Relaxed structures: Fd-3m PrPt2(111) on P63/mmc Li3As(0001)

4 cells of PrPt2(111) on 7 of Li3As(0001), with [01-1] along [5-4-10]; the film is strained by +4.6% and +4.6% in the plane and −3.8% along its normal. The learned potential PET-MAD placed the film on the substrate, for up to three pairs of terminations. DFT then relaxed up to 6 Å on each side of the interface, with the rest of the substrate held and the rest of the film rigid, and the same atoms of each slab alone.

The strained slab of Fd-3m PrPt2(111) alone (24 Pr and 48 Pt atoms), relaxed in r2SCAN+rVV10:
72
Lattice="-2.1725 11.2885 0 -8.6899 -7.5257 0 0 0 25.92" pbc="T T F"
Pr -3.088 2.275 6.389
Pr -4.507 -3.801 8.387
Pr -9.509 -1.643 8.405
Pr -10.511 3.58 8.406
Pr -7.107 1.526 8.575
Pt -6.53 -1.567 8.73
Pt -2.023 2.526 8.725
Pt -7.731 4.632 8.734
Pt -9.866 0.996 9.214
Pr -3.494 -0.296 9.299
Pr -4.441 4.582 9.292
Pr -7.769 -4.453 9.386
Pt -4.95 7.818 10.762
Pt -1.109 1.206 10.92
Pt -3.838 2.163 10.89
Pt -6.528 3.171 10.943
Pt -1.671 4.072 10.927
Pt -2.415 6.782 10.93
Pt -2.968 9.692 10.935
Pt -5.414 -2.561 10.971
Pt -8.114 -1.697 10.98
Pt -5.951 0.224 10.951
Pt -9.242 4.16 10.988
Pt -7.037 5.961 10.968
Pr -8.754 1.209 12.147
Pr -3.263 -0.684 12.62
Pr -4.362 5.013 12.616
Pr -7.62 -4.417 12.659
Pt -5.444 1.856 13.086
Pt -1.091 5.62 13.088
Pt -6.463 7.514 13.091
Pt -2.19 11.256 13.085
Pr -6.527 -1.277 13.55
Pr -2.182 2.485 13.55
Pr -7.613 4.367 13.55
Pr -3.268 8.13 13.55
Pt -8.152 -5.981 15.219
Pt -5.983 -4.097 15.219
Pt -8.695 -3.157 15.222
Pt -3.808 -2.218 15.219
Pt -9.239 -0.336 15.219
Pt -1.638 -0.334 15.219
Pt -4.35 0.605 15.222
Pt -7.069 1.547 15.219
Pt -9.781 2.487 15.222
Pt -4.894 3.427 15.219
Pt -2.724 5.31 15.219
Pt -5.437 6.25 15.222
Pr -6.526 -1.271 16.884
Pr -2.182 2.492 16.884
Pr -7.613 4.373 16.884
Pr -3.268 8.136 16.884
Pt -7.61 -4.417 17.344
Pt -3.265 -0.654 17.344
Pt -8.697 1.227 17.344
Pt -4.352 4.99 17.344
Pr -5.439 1.868 18.605
Pr -1.094 5.631 18.605
Pr -6.526 7.512 18.605
Pr -2.181 11.275 18.605
Pt -7.05 -2.79 19.405
Pt -4.947 -0.966 19.409
Pt -7.573 -0.056 19.415
Pt -2.705 0.973 19.405
Pt -0.602 2.797 19.409
Pt -8.137 2.854 19.405
Pt -3.228 3.706 19.415
Pt -6.033 4.678 19.409
Pt -8.659 5.588 19.415
Pt -3.792 6.617 19.405
Pt -1.688 8.441 19.409
Pt -4.314 9.351 19.415
